Relaxed surfaces of Na2Sn2Ge2O7 (P-3)

Miller indices refer to the conventional cell with roughly a = 5.6 Å, c = 7.6 Å. A slab's termination, or an adsorbate's site, needn't be the most stable one. Unless it was free, the lattice is the bulk crystal's, which may come from another functional.

A (0001) slab (4 Ge, 4 Na, 14 O and 4 Sn atoms), relaxed in r2SCAN:
26
Lattice="5.4957 0 0 -2.7478 4.7594 0 0 0 28.7239" pbc="T T F"
Na 2.748 1.586 7.722
O -0.543 1.564 8.335
O 1.664 3.507 8.335
O -1.122 4.447 8.335
Ge 0 0 8.884
Sn 0 3.173 9.556
O 0 0 10.651
Sn 2.748 1.586 11.625
Ge 0 0 12.423
O 3.861 0.365 12.927
O 1.134 1.233 12.927
O 3.249 3.161 12.927
Na 0 3.173 13.878
Na 2.748 1.586 14.846
O -0.501 1.599 15.797
O 1.614 3.526 15.797
O -1.113 4.394 15.797
Ge 0 0 16.301
Sn 0 3.173 17.099
O 0 0 18.073
Sn 2.748 1.586 19.168
Ge 0 0 19.84
O 3.869 0.312 20.389
O 1.083 1.252 20.389
O 3.291 3.195 20.389
Na 0 3.173 21.002
